Relaxed surfaces of SrRu2P2 (I4/mmm)

Miller indices refer to the conventional cell with roughly a = 4.0 Å, c = 11.3 Å. A slab's termination, or an adsorbate's site, needn't be the most stable one. Unless it was free, the lattice is the bulk crystal's, which may come from another functional.

A (001) slab (12 P, 12 Ru and 6 Sr atoms), relaxed in r2SCAN:
30
Lattice="5.7022 0 0 0 5.7022 0 0 0 32.3798" pbc="T T F"
Sr 0 0 8.041
P 2.851 0 9.332
P 0 2.851 9.333
Ru 1.434 1.434 10.515
Ru 4.268 1.434 10.515
Ru 1.434 4.268 10.515
Ru 4.268 4.268 10.515
P 0 0 11.629
P 2.851 2.851 11.639
Sr 2.851 0 13.354
Sr 0 2.851 13.352
P 0 0 15.066
P 2.851 2.851 15.06
Ru 1.425 1.426 16.19
Ru 4.278 1.426 16.19
Ru 1.425 4.277 16.19
Ru 4.278 4.277 16.19
P 2.851 0 17.32
P 0 2.851 17.314
Sr 0 0 19.028
Sr 2.851 2.851 19.026
P 2.851 0 20.74
P 0 2.851 20.751
Ru 1.434 1.417 21.865
Ru 4.268 1.417 21.865
Ru 1.434 4.285 21.865
Ru 4.268 4.285 21.865
P 0 0 23.047
P 2.851 2.851 23.048
Sr 0 2.851 24.338

A (001) slab (6 P, 6 Ru and 3 Sr atoms), relaxed in r2SCAN with the first 5 atoms held:
15
Lattice="4.0321 0 0 0 4.0321 0 0 0 30.6784" pbc="T T F"
P 2.016 2.016 13.36
Ru 2.016 0 14.489
Ru 0 2.016 14.489
P 0 0 15.617
Sr 2.016 2.016 17.319
P 0 0 7.803
Ru 2.016 0 8.899
Ru 0 2.016 8.899
P 2.016 2.016 10.003
Sr 0 0 11.655
P 0 0 19.048
Ru 2.016 0 20.165
Ru 0 2.016 20.165
P 2.016 2.016 21.358
Sr 0 0 22.716
